Relaxed crystal structures

Ca2AuZn5 (Cmcm), relaxed in r2SCAN:
{"group": "Cmcm", "cell": {"a": 4.319, "b": 16.112, "c": 9.001}, "sites": [["Ca", "4a", 0, 0, 0], ["Ca", "4c", 0, 0.1968, 0.25], ["Au", "4c", 0, 0.5559, 0.25], ["Zn", "4c", 0, 0.3956, 0.25], ["Zn", "8f", 0, 0.1853, 0.6113], ["Zn", "8f", 0, 0.3444, 0.5187]]}

HoAu2Zn9 (I41/amd), relaxed in r2SCAN:
{"group": "I4_1/amd", "origin": 2, "cell": {"a": 10.591, "c": 6.835}, "sites": [["Ho", "4a", 0, 0.75, 0.125], ["Au", "8d", 0, 0, 0.5], ["Zn", "4b", 0, 0.25, 0.375], ["Zn", "32i", 0.1206, 0.0422, 0.1714]]}

AuZn3 (P63/mmc), relaxed in r2SCAN:
{"group": "P6_3/mmc", "cell": {"a": 5.557, "c": 4.433}, "sites": [["Au", "2c", "1/3", "2/3", 0.25], ["Zn", "6h", 0.8348, 0.6696, 0.25]]}

NaAu2Zn9 (I41/amd), relaxed in r2SCAN:
{"group": "I4_1/amd", "origin": 2, "cell": {"a": 10.669, "c": 6.927}, "sites": [["Na", "4a", 0, 0.75, 0.125], ["Au", "8d", 0, 0, 0.5], ["Zn", "4b", 0, 0.25, 0.375], ["Zn", "32i", 0.1213, 0.0387, 0.1759]]}

Tb2Au2Zn15 (R-3m), relaxed in r2SCAN:
{"group": "R-3m", "cell": {"a": 8.942, "c": 13.063}, "sites": [["Tb", "6c", 0, 0, 0.3405], ["Au", "6c", 0, 0, 0.1114], ["Zn", "9d", 0.5, 0, 0.5], ["Zn", "18f", 0.2965, 0, 0], ["Zn", "18h", 0.1612, 0.8388, 0.4876]]}

Nd2Au2Zn15 (R-3m), relaxed in r2SCAN:
{"group": "R-3m", "cell": {"a": 9.003, "c": 13.224}, "sites": [["Nd", "6c", 0, 0, 0.3403], ["Au", "6c", 0, 0, 0.1094], ["Zn", "9d", 0.5, 0, 0.5], ["Zn", "18f", 0.2915, 0, 0], ["Zn", "18h", 0.1626, 0.8374, 0.4888]]}

CuAuZn2 (Fm-3m), relaxed in PBEsol:
{"group": "Fm-3m", "cell": {"a": 6.063}, "sites": [["Cu", "4a", 0, 0, 0], ["Au", "4b", 0.5, 0.5, 0.5], ["Zn", "8c", 0.25, 0.25, 0.25]]}

Au6Zn8Sn (R-3), relaxed in r2SCAN:
{"group": "R-3", "cell": {"a": 7.567, "c": 16.21}, "sites": [["Au", "18f", 0.0002, 0.3475, 0.9418], ["Zn", "6c", 0, 0, 0.3337], ["Zn", "18f", 0.0014, 0.6698, 0.8815], ["Sn", "3a", 0, 0, 0]]}

Nd2Au5Zn5 (Pmmm), relaxed in r2SCAN:
{"group": "Pmmm", "cell": {"a": 4.468, "b": 5.337, "c": 9.522}, "sites": [["Nd", "1a", 0, 0, 0], ["Nd", "1g", 0, 0.5, 0.5], ["Au", "1d", 0.5, 0, 0.5], ["Au", "2q", 0, 0, 0.3191], ["Au", "2r", 0, 0.5, 0.1659], ["Zn", "1f", 0.5, 0.5, 0], ["Zn", "4v", 0.5, 0.2518, 0.2495]]}
